Relaxed crystal structures

Ba2PrNbO6 (P21/c), relaxed in r2SCANh:
{"group": "P2_1/c", "cell": {"a": 6.131, "b": 6.073, "c": 10.493, "beta": 125.22}, "sites": [["Ba", "4e", 0.2576, 0.0052, 0.7517], ["Pr", "2a", 0, 0, 0], ["Nb", "2d", 0.5, 0, 0.5], ["O", "4e", 0.2044, 0.0034, 0.2727], ["O", "4e", 0.304, 0.7241, 0.0371], ["O", "4e", 0.3181, 0.2619, 0.0374]]}

Ba2LuNbO6 (Fm-3m), relaxed in r2SCANh:
{"group": "Fm-3m", "cell": {"a": 8.371}, "sites": [["Ba", "8c", 0.25, 0.25, 0.25], ["Lu", "4a", 0, 0, 0], ["Nb", "4b", 0.5, 0.5, 0.5], ["O", "24e", 0.2623, 0, 0]]}

LuNbO4 (C2/c), relaxed in r2SCANh:
{"group": "I2/a", "cell": {"a": 5.043, "b": 10.814, "c": 5.204, "beta": 93.83}, "sites": [["Lu", "4e", 0.25, 0.6283, 0], ["Nb", "4e", 0.25, 0.1095, 0], ["O", "8f", 0.0429, 0.0324, 0.2494], ["O", "8f", 0.5014, 0.2117, 0.1647]]}

Lu5Ta2Nb3O20 (C2/c), relaxed in r2SCANh:
{"group": "I2/a", "cell": {"a": 25.146, "b": 10.813, "c": 5.219, "beta": 94.55}, "sites": [["Lu", "4e", 0.25, 0.6309, 0], ["Lu", "8f", 0.0507, 0.6297, 0.0019], ["Lu", "8f", 0.6499, 0.6288, 0.001], ["Nb", "4e", 0.25, 0.108, 0], ["Nb", "8f", 0.0496, 0.108, 0.0021], ["Ta", "8f", 0.6501, 0.1042, 0.0012], ["O", "8f", 0.0074, 0.0325, 0.2486], ["O", "8f", 0.2068, 0.0322, 0.2437], ["O", "8f", 0.4068, 0.0318, 0.2411], ["O", "8f", 0.6077, 0.0318, 0.2539], ["O", "8f", 0.8073, 0.0315, 0.2507], ["O", "8f", 0.0999, 0.2121, 0.1645], ["O", "8f", 0.3001, 0.2122, 0.1633], ["O", "8f", 0.5003, 0.2112, 0.1649], ["O", "8f", 0.7002, 0.2107, 0.1618], ["O", "8f", 0.9002, 0.2106, 0.159]]}

Hf4Nb2O13 (Ima2), relaxed in r2SCANh:
{"group": "Ima2", "cell": {"a": 30.759, "b": 4.919, "c": 5.258}, "sites": [["Hf", "4a", 0, 0, 0.21], ["Hf", "8c", 0.0846, -0.0104, 0.7866], ["Nb", "8c", 0.1695, 0.9859, 0.2061], ["Hf", "4b", 0.25, 0.994, 0.7899], ["O", "4b", 0.25, 0.3797, 0.6591], ["O", "8c", 0.1835, 0.329, 0.3658], ["O", "8c", 0.1134, 0.3332, 0.6331], ["O", "8c", 0.0347, 0.28, 0.4076], ["O", "8c", 0.953, 0.243, 0.5552], ["O", "8c", 0.8696, 0.2114, 0.4562], ["O", "8c", 0.7924, 0.1992, 0.5048]]}

LuHfNbO6 (C2/c), relaxed in r2SCANh:
{"group": "I2/a", "cell": {"a": 5.13, "b": 32.035, "c": 5.058, "beta": 87.74}, "sites": [["Hf", "4e", 0.25, 0.0404, 0], ["Hf", "4e", 0.25, 0.5419, 0], ["Nb", "4e", 0.25, 0.3815, 0], ["Lu", "4e", 0.25, 0.8757, 0], ["Nb", "4e", 0.25, 0.7112, 0], ["Lu", "4e", 0.25, 0.2069, 0], ["O", "8f", -0.0021, 0.0095, 0.2501], ["O", "8f", 0.5088, 0.0712, 0.2336], ["O", "8f", 1.0078, 0.0913, 0.279], ["O", "8f", 0.419, 0.153, 0.2533], ["O", "8f", 0.5809, 0.178, 0.7531], ["O", "8f", 0.0012, 0.239, 0.6991]]}

Lu3Hf4Nb3O20 (C2/c), relaxed in r2SCANh:
{"group": "I2/a", "cell": {"a": 5.066, "b": 53.216, "c": 5.112, "beta": 91.43}, "sites": [["Hf", "4e", 0.25, 0.0243, 0], ["Hf", "4e", 0.25, 0.5239, 0], ["Hf", "4e", 0.25, 0.427, 0], ["Hf", "4e", 0.25, 0.9264, 0], ["Nb", "4e", 0.25, 0.6205, 0], ["Lu", "4e", 0.25, 0.1232, 0], ["Nb", "4e", 0.25, 0.8251, 0], ["Lu", "4e", 0.25, 0.3268, 0], ["Nb", "4e", 0.25, 0.2231, 0], ["Lu", "4e", 0.25, 0.7248, 0], ["O", "8f", 0.0019, 0.0056, 0.2503], ["O", "8f", 0.5012, 0.0433, 0.2511], ["O", "8f", 0.0009, 0.0542, 0.2489], ["O", "8f", 0.4811, 0.0916, 0.238], ["O", "8f", 0.5304, 0.1033, 0.7395], ["O", "8f", -0.0051, 0.1409, 0.673], ["O", "8f", 0.4957, 0.1555, 0.8272], ["O", "8f", 0.9438, 0.1923, 0.7488], ["O", "8f", 0.0562, 0.2058, 0.2521], ["O", "8f", 0.5018, 0.2426, 0.1746]]}

Lu3Hf4Nb3O20 (P-1), relaxed in r2SCANh:
{"group": "P-1", "cell": {"a": 5.064, "b": 5.152, "c": 26.748, "alpha": 95.14, "beta": 94.92, "gamma": 94.65}, "sites": [["Lu", "2i", 0.0246, 0.2751, 0.0497], ["Lu", "2i", 0.3753, 0.1216, 0.7467], ["Lu", "2i", 0.4233, 0.6718, 0.8452], ["Hf", "2i", 0.1745, 0.9279, 0.3524], ["Hf", "2i", 0.2267, 0.4777, 0.4536], ["Hf", "2i", 0.273, 0.0228, 0.5464], ["Hf", "2i", 0.3253, 0.571, 0.6474], ["Nb", "2i", 0.0721, 0.8235, 0.146], ["Nb", "2i", 0.1297, 0.3836, 0.2634], ["Nb", "2i", 0.4713, 0.2207, 0.942], ["O", "2i", 0.01, 0.2506, 0.5106], ["O", "2i", 0.0854, 0.3595, 0.7056], ["O", "2i", 0.1067, 0.841, 0.6823], ["O", "2i", 0.1159, 0.7182, 0.5832], ["O", "2i", 0.1281, 0.2344, 0.6105], ["O", "2i", 0.14, 0.7987, 0.7803], ["O", "2i", 0.1522, 0.9419, 0.8848], ["O", "2i", 0.1573, 0.3164, 0.8112], ["O", "2i", 0.2413, 0.0786, 0.9843], ["O", "2i", 0.2462, 0.4543, 0.9109], ["O", "2i", 0.2571, 0.5943, 0.0157], ["O", "2i", 0.2664, 0.5581, 0.1151], ["O", "2i", 0.3347, 0.0446, 0.0889], ["O", "2i", 0.3454, 0.006, 0.1883], ["O", "2i", 0.3578, 0.5203, 0.2198], ["O", "2i", 0.3715, 0.2688, 0.3892], ["O", "2i", 0.3716, 0.1541, 0.2934], ["O", "2i", 0.3837, 0.7834, 0.4167], ["O", "2i", 0.409, 0.6693, 0.3174], ["O", "2i", 0.4899, 0.2495, 0.4893]]}

LuNbO4 (C2/c), relaxed in PBEsol:
{"group": "I2/a", "cell": {"a": 5.025, "b": 10.777, "c": 5.197, "beta": 94.49}, "sites": [["Lu", "4e", 0.25, 0.629, 0], ["Nb", "4e", 0.25, 0.107, 0], ["O", "8f", 0.0372, 0.0315, 0.2494], ["O", "8f", 0.502, 0.2123, 0.163]]}

Lu3Hf4Nb3O20 (P-1), relaxed in PBEsol:
{"group": "P-1", "cell": {"a": 5.058, "b": 5.147, "c": 26.644, "alpha": 95.12, "beta": 94.89, "gamma": 95.19}, "sites": [["Lu", "2i", 0.0245, 0.275, 0.0494], ["Lu", "2i", 0.375, 0.1215, 0.7469], ["Lu", "2i", 0.4229, 0.6715, 0.845], ["Hf", "2i", 0.1742, 0.9278, 0.3524], ["Hf", "2i", 0.2268, 0.4773, 0.4538], ["Hf", "2i", 0.273, 0.0228, 0.5462], ["Hf", "2i", 0.3254, 0.5721, 0.6479], ["Nb", "2i", 0.0719, 0.8233, 0.1451], ["Nb", "2i", 0.1305, 0.3841, 0.2639], ["Nb", "2i", 0.4708, 0.2203, 0.9412], ["O", "2i", 0.0104, 0.2504, 0.5103], ["O", "2i", 0.0878, 0.3592, 0.7053], ["O", "2i", 0.105, 0.8412, 0.6827], ["O", "2i", 0.12, 0.7147, 0.5834], ["O", "2i", 0.1336, 0.2307, 0.6106], ["O", "2i", 0.1417, 0.7964, 0.7806], ["O", "2i", 0.1567, 0.9418, 0.8852], ["O", "2i", 0.1571, 0.3142, 0.811], ["O", "2i", 0.2408, 0.0805, 0.9846], ["O", "2i", 0.2416, 0.4544, 0.9106], ["O", "2i", 0.2562, 0.596, 0.0154], ["O", "2i", 0.2707, 0.5579, 0.1148], ["O", "2i", 0.3306, 0.0451, 0.0893], ["O", "2i", 0.346, 0.0047, 0.1886], ["O", "2i", 0.36, 0.5183, 0.2195], ["O", "2i", 0.3676, 0.2732, 0.3893], ["O", "2i", 0.3754, 0.1546, 0.2938], ["O", "2i", 0.3783, 0.7881, 0.4168], ["O", "2i", 0.4071, 0.6697, 0.3172], ["O", "2i", 0.4901, 0.25, 0.4896]]}

LuNbO4 (P2/c), relaxed in r2SCANh:
{"group": "P2/c", "cell": {"a": 5.042, "b": 5.349, "c": 5.238, "beta": 95.32}, "sites": [["Lu", "2e", 0, 0.7593, 0.25], ["Nb", "2f", 0.5, 0.2917, 0.25], ["O", "4g", 0.2611, 0.4402, 0.48], ["O", "4g", 0.2508, 0.0751, 0.0897]]}

Lu3Hf4Nb3O20 (P-1), relaxed in r2SCANh:
{"group": "P-1", "cell": {"a": 5.118, "b": 5.242, "c": 26.229, "alpha": 94.21, "beta": 88.82, "gamma": 90.19}, "sites": [["Hf", "2i", 0.9592, 0.771, 0.0437], ["Hf", "2i", 0.5321, 0.2721, 0.0441], ["Hf", "2i", 0.0222, 0.1386, 0.15], ["Hf", "2i", 0.4603, 0.6358, 0.1512], ["Nb", "2i", -0.0019, 0.7025, 0.2435], ["Nb", "2i", 0.0212, 0.1783, 0.3473], ["Nb", "2i", 0.5105, 0.2188, 0.4469], ["Lu", "2i", 0.5174, 0.1838, 0.2451], ["Lu", "2i", 0.515, 0.6921, 0.3472], ["Lu", "2i", 0.0099, 0.7274, 0.4494], ["O", "2i", 0.2443, 0.5175, 0.0087], ["O", "2i", 0.2549, 0.0172, 0.01], ["O", "2i", 0.6656, 0.613, 0.0848], ["O", "2i", 0.8088, 0.1053, 0.0846], ["O", "2i", 0.3061, 0.3106, 0.1108], ["O", "2i", 0.162, 0.7967, 0.1089], ["O", "2i", 0.7201, 0.3724, 0.1809], ["O", "2i", 0.2667, 0.939, 0.1966], ["O", "2i", 0.7716, 0.8786, 0.1984], ["O", "2i", 0.2127, 0.4467, 0.2074], ["O", "2i", 0.2412, 0.8489, 0.2897], ["O", "2i", 0.7608, 0.5171, 0.2805], ["O", "2i", 0.7691, 0.0105, 0.3039], ["O", "2i", 0.2768, 0.351, 0.3124], ["O", "2i", 0.2152, 0.9688, 0.3886], ["O", "2i", 0.8442, 0.4544, 0.3813], ["O", "2i", 0.3425, 0.4766, 0.4143], ["O", "2i", 0.7128, 0.967, 0.4078], ["O", "2i", 0.7619, 0.4101, 0.4832], ["O", "2i", 0.2566, 0.0715, 0.4882]]}
